Relaxed structures: F-43m GaAs(110) on Fm-3m Rb2S(110)

6 cells of GaAs(110) on 3 of Rb2S(110), with [1-11] along [1-1-2]; the film is strained by −3.4% and −3.4% in the plane and +2.1% along its normal. The learned potential PET-MAD placed the film on the substrate, for up to three pairs of terminations. DFT then relaxed up to 6 Å on each side of the interface, with the rest of the substrate held and the rest of the film rigid, and the same atoms of each slab alone.

The interface (72 As, 72 Ga, 42 Rb and 21 S atoms), relaxed in r2SCAN+rVV10:
207
Lattice="5.4566 7.7169 0 -10.9133 7.7169 0 0 0 56" pbc="T T F"
Rb -8.188 5.889 6.998
Rb -2.732 5.889 6.998
Rb 2.725 5.889 6.998
Rb -8.189 9.541 6.998
Rb -2.733 9.541 6.998
Rb 2.724 9.541 6.998
S -5.465 7.714 7.229
S -0.009 7.714 7.229
S 5.448 7.714 7.229
S -2.735 3.857 9.675
S 2.721 3.857 9.675
S -2.735 11.574 9.675
Rb -0.003 1.948 9.82
Rb -5.461 5.764 9.826
Rb -0.005 5.764 9.826
Rb -5.459 9.665 9.82
Rb -0.003 9.665 9.82
Rb -5.461 13.481 9.826
S 0 0 12.506
Rb -2.728 1.929 12.506
Rb -8.185 5.788 12.506
Rb -2.728 5.788 12.506
Rb 2.728 5.788 12.506
S -5.457 7.717 12.506
S 0 7.717 12.506
Rb -8.185 9.646 12.506
Rb -2.728 9.646 12.506
Rb 0 1.929 15.234
S -2.728 3.858 15.234
S 2.728 3.858 15.234
Rb -5.457 5.788 15.234
Rb 0 5.788 15.234
Rb -5.457 9.646 15.234
Rb 0 9.646 15.234
S -2.728 11.575 15.234
Rb -5.457 13.505 15.234
S 0 0 17.962
Rb -2.728 1.929 17.962
Rb -8.185 5.788 17.962
Rb -2.728 5.788 17.962
Rb 2.728 5.788 17.962
S -5.457 7.717 17.962
S 0 7.717 17.962
Rb -8.185 9.646 17.962
Rb -2.728 9.646 17.962
Rb 0.034 5.664 20.444
Rb -0.074 9.847 20.402
Rb -0.034 1.874 20.676
S -2.707 3.834 20.654
Rb -5.339 5.874 20.717
S -2.714 11.816 20.723
S -8.248 11.328 20.815
Rb -5.303 9.742 20.881
Rb -5.68 13.362 20.926
S -0.116 7.805 22.681
Rb 2.695 9.296 23.152
Rb -2.624 5.873 23.318
Rb -8.032 5.929 23.365
Rb 1.966 5.679 23.712
Rb -8.309 9.419 23.719
Rb -2.251 9.983 23.701
S -5.079 8.38 23.824
S -5.885 14.546 24.004
As -0.189 2.359 26.019
Ga -4.438 7.926 26.019
Ga -5.981 13.425 26.012
As -5.63 5.822 26.099
As -2.024 7.343 26.14
As -7.469 11.44 26.103
As -3.799 12.383 26.136
As 1.621 8.631 26.155
Ga -2.41 2.704 26.833
Ga 1.219 4.098 26.847
Ga -7.816 6.42 26.816
Ga -0.599 9.092 26.84
As -4.814 9.321 28.136
Ga 0.186 1.14 28.215
As 4.373 6.836 28.191
Ga -7.026 10.242 28.206
Ga -5.299 4.961 28.335
Ga -1.71 6.36 28.328
Ga 2.102 7.576 28.33
As -8.398 8.221 28.302
Ga -3.524 11.339 28.297
As -2.987 4.33 28.457
As 0.609 5.693 28.477
As -1.199 10.71 28.463
As -0.209 2.345 30.333
Ga -4.416 8.242 30.312
As -7.492 11.373 30.341
As -3.892 12.636 30.349
Ga -6.167 13.382 30.33
Ga -2.497 3.04 30.444
Ga 1.125 4.333 30.422
As -5.72 6.231 30.372
Ga -8.016 6.928 30.369
As -2.123 7.526 30.408
As 1.601 8.793 30.382
Ga -0.706 9.443 30.446
Ga 0.189 1.135 32.418
As -2.978 4.307 32.418
Ga -5.268 4.993 32.418
As 0.659 5.593 32.418
Ga -1.63 6.279 32.418
As 4.297 6.879 32.418
Ga 2.008 7.566 32.418
As -8.435 8.166 32.418
As -4.797 9.452 32.418
Ga -7.087 10.138 32.418
As -1.16 10.738 32.418
Ga -3.449 11.424 32.418
As -0.25 2.378 34.458
Ga -2.539 3.064 34.458
Ga 1.098 4.35 34.458
As -5.707 6.236 34.458
Ga -7.996 6.922 34.458
As -2.069 7.522 34.458
Ga -4.358 8.209 34.458
As 1.569 8.809 34.458
Ga -0.721 9.495 34.458
As -7.526 11.381 34.458
As -3.888 12.667 34.458
Ga -6.177 13.353 34.458
Ga 0.189 1.135 36.498
As -2.978 4.307 36.498
Ga -5.268 4.993 36.498
As 0.659 5.593 36.498
Ga -1.63 6.279 36.498
As 4.297 6.879 36.498
Ga 2.008 7.566 36.498
As -8.435 8.166 36.498
As -4.797 9.452 36.498
Ga -7.087 10.138 36.498
As -1.16 10.738 36.498
Ga -3.449 11.424 36.498
As -0.25 2.378 38.537
Ga -2.539 3.064 38.538
Ga 1.098 4.35 38.538
As -5.707 6.236 38.537
Ga -7.996 6.922 38.538
As -2.069 7.522 38.537
Ga -4.358 8.209 38.538
As 1.569 8.809 38.537
Ga -0.721 9.495 38.538
As -7.526 11.381 38.537
As -3.888 12.667 38.537
Ga -6.177 13.353 38.538
Ga 0.189 1.135 40.578
As -2.978 4.307 40.577
Ga -5.268 4.993 40.578
As 0.659 5.593 40.577
Ga -1.63 6.279 40.578
As 4.297 6.879 40.577
Ga 2.008 7.566 40.578
As -8.435 8.166 40.577
As -4.797 9.452 40.577
Ga -7.087 10.138 40.578
As -1.16 10.738 40.577
Ga -3.449 11.424 40.578
As -0.25 2.378 42.617
Ga -2.539 3.064 42.618
Ga 1.098 4.35 42.618
As -5.707 6.236 42.617
Ga -7.996 6.922 42.618
As -2.069 7.522 42.617
Ga -4.358 8.209 42.618
As 1.569 8.809 42.617
Ga -0.721 9.495 42.618
As -7.526 11.381 42.617
As -3.888 12.667 42.617
Ga -6.177 13.353 42.618
Ga 0.193 1.119 44.631
Ga -5.263 4.978 44.631
Ga -1.626 6.264 44.631
Ga 2.012 7.55 44.631
Ga -7.082 10.122 44.631
Ga -3.445 11.409 44.631
As -2.971 4.282 44.677
As 0.666 5.569 44.677
As 4.304 6.855 44.677
As -8.428 8.141 44.677
As -4.79 9.427 44.677
As -1.152 10.713 44.677
As -0.253 2.379 46.659
As -5.71 6.238 46.659
As -2.072 7.524 46.659
As 1.566 8.81 46.659
As -7.529 11.382 46.659
As -3.891 12.669 46.659
Ga -2.547 3.082 46.793
Ga 1.091 4.368 46.793
Ga -8.004 6.94 46.793
Ga -4.366 8.226 46.793
Ga -0.728 9.512 46.793
Ga -6.185 13.371 46.793
Ga 0.323 0.742 48.313
Ga -5.134 4.6 48.313
Ga -1.496 5.886 48.313
Ga 2.142 7.173 48.313
Ga -6.953 9.745 48.313
Ga -3.315 11.031 48.313
As -2.913 4.105 49.011
As 0.725 5.391 49.011
As 4.363 6.677 49.011
As -8.369 7.963 49.011
As -4.732 9.25 49.011
As -1.094 10.536 49.011

The strained slab of F-43m GaAs(110) alone (72 As and 72 Ga atoms), relaxed in r2SCAN+rVV10:
144
Lattice="5.4566 7.7169 0 -10.9133 7.7169 0 0 0 36" pbc="T T F"
As -0.179 2.179 6.498
As -5.636 6.038 6.498
As -1.998 7.324 6.498
As 1.64 8.61 6.498
As -7.455 11.183 6.498
As -3.817 12.469 6.498
Ga -2.4 2.675 7.202
Ga 1.237 3.961 7.202
Ga -7.857 6.534 7.202
Ga -4.219 7.82 7.202
Ga -0.581 9.106 7.202
Ga -6.038 12.964 7.202
Ga 0.183 1.159 8.717
Ga -5.274 5.018 8.717
Ga -1.636 6.304 8.717
Ga 2.001 7.59 8.717
Ga -7.093 10.162 8.717
Ga -3.455 11.448 8.717
As -2.978 4.311 8.855
As 0.66 5.597 8.855
As 4.297 6.883 8.855
As -8.435 8.169 8.855
As -4.797 9.455 8.855
As -1.159 10.742 8.855
As -0.24 2.352 10.831
As -5.696 6.21 10.831
As -2.059 7.497 10.831
As 1.579 8.783 10.831
As -7.515 11.355 10.831
As -3.878 12.641 10.831
Ga -2.533 3.05 10.888
Ga 1.105 4.336 10.888
Ga -7.989 6.909 10.888
Ga -4.352 8.195 10.888
Ga -0.714 9.481 10.888
Ga -6.17 13.339 10.888
Ga 0.191 1.135 12.901
As -2.977 4.308 12.9
Ga -5.266 4.994 12.901
As 0.661 5.594 12.9
Ga -1.628 6.28 12.901
As 4.299 6.88 12.9
Ga 2.009 7.566 12.901
As -8.433 8.166 12.9
As -4.796 9.452 12.9
Ga -7.085 10.138 12.901
As -1.158 10.738 12.9
Ga -3.447 11.424 12.901
As -0.248 2.378 14.94
Ga -2.538 3.064 14.941
Ga 1.1 4.351 14.941
As -5.705 6.237 14.94
Ga -7.994 6.923 14.941
As -2.067 7.523 14.94
Ga -4.357 8.209 14.941
As 1.57 8.809 14.94
Ga -0.719 9.495 14.941
As -7.524 11.381 14.94
As -3.886 12.668 14.94
Ga -6.175 13.354 14.941
Ga 0.191 1.135 16.98
As -2.977 4.308 16.98
Ga -5.266 4.994 16.98
As 0.661 5.594 16.98
Ga -1.628 6.28 16.98
As 4.299 6.88 16.98
Ga 2.009 7.566 16.98
As -8.433 8.166 16.98
As -4.796 9.452 16.98
Ga -7.085 10.138 16.98
As -1.158 10.738 16.98
Ga -3.447 11.424 16.98
As -0.248 2.378 19.02
Ga -2.538 3.064 19.02
Ga 1.1 4.351 19.02
As -5.705 6.237 19.02
Ga -7.994 6.923 19.02
As -2.067 7.523 19.02
Ga -4.357 8.209 19.02
As 1.57 8.809 19.02
Ga -0.719 9.495 19.02
As -7.524 11.381 19.02
As -3.886 12.668 19.02
Ga -6.175 13.354 19.02
Ga 0.191 1.135 21.06
As -2.977 4.308 21.06
Ga -5.266 4.994 21.06
As 0.661 5.594 21.06
Ga -1.628 6.28 21.06
As 4.299 6.88 21.06
Ga 2.009 7.566 21.06
As -8.433 8.166 21.06
As -4.796 9.452 21.06
Ga -7.085 10.138 21.06
As -1.158 10.738 21.06
Ga -3.447 11.424 21.06
As -0.248 2.378 23.099
Ga -2.538 3.064 23.1
Ga 1.1 4.351 23.1
As -5.705 6.237 23.099
Ga -7.994 6.923 23.1
As -2.067 7.523 23.099
Ga -4.357 8.209 23.1
As 1.57 8.809 23.099
Ga -0.719 9.495 23.1
As -7.524 11.381 23.099
As -3.886 12.668 23.099
Ga -6.175 13.354 23.1
Ga 0.195 1.12 25.113
Ga -5.262 4.978 25.113
Ga -1.624 6.264 25.113
Ga 2.014 7.551 25.113
Ga -7.08 10.123 25.113
Ga -3.443 11.409 25.113
As -2.97 4.283 25.159
As 0.668 5.569 25.159
As 4.306 6.855 25.159
As -8.426 8.141 25.159
As -4.788 9.427 25.159
As -1.151 10.714 25.159
As -0.251 2.38 27.142
As -5.708 6.238 27.142
As -2.07 7.525 27.142
As 1.568 8.811 27.142
As -7.527 11.383 27.142
As -3.889 12.669 27.142
Ga -2.545 3.082 27.276
Ga 1.092 4.368 27.276
Ga -8.002 6.94 27.276
Ga -4.364 8.226 27.276
Ga -0.727 9.513 27.276
Ga -6.183 13.371 27.276
Ga 0.325 0.742 28.795
Ga -5.132 4.601 28.795
Ga -1.494 5.887 28.795
Ga 2.143 7.173 28.795
Ga -6.951 9.745 28.795
Ga -3.313 11.031 28.795
As -2.911 4.106 29.493
As 0.727 5.392 29.493
As 4.364 6.678 29.493
As -8.368 7.964 29.493
As -4.73 9.25 29.493
As -1.092 10.536 29.493
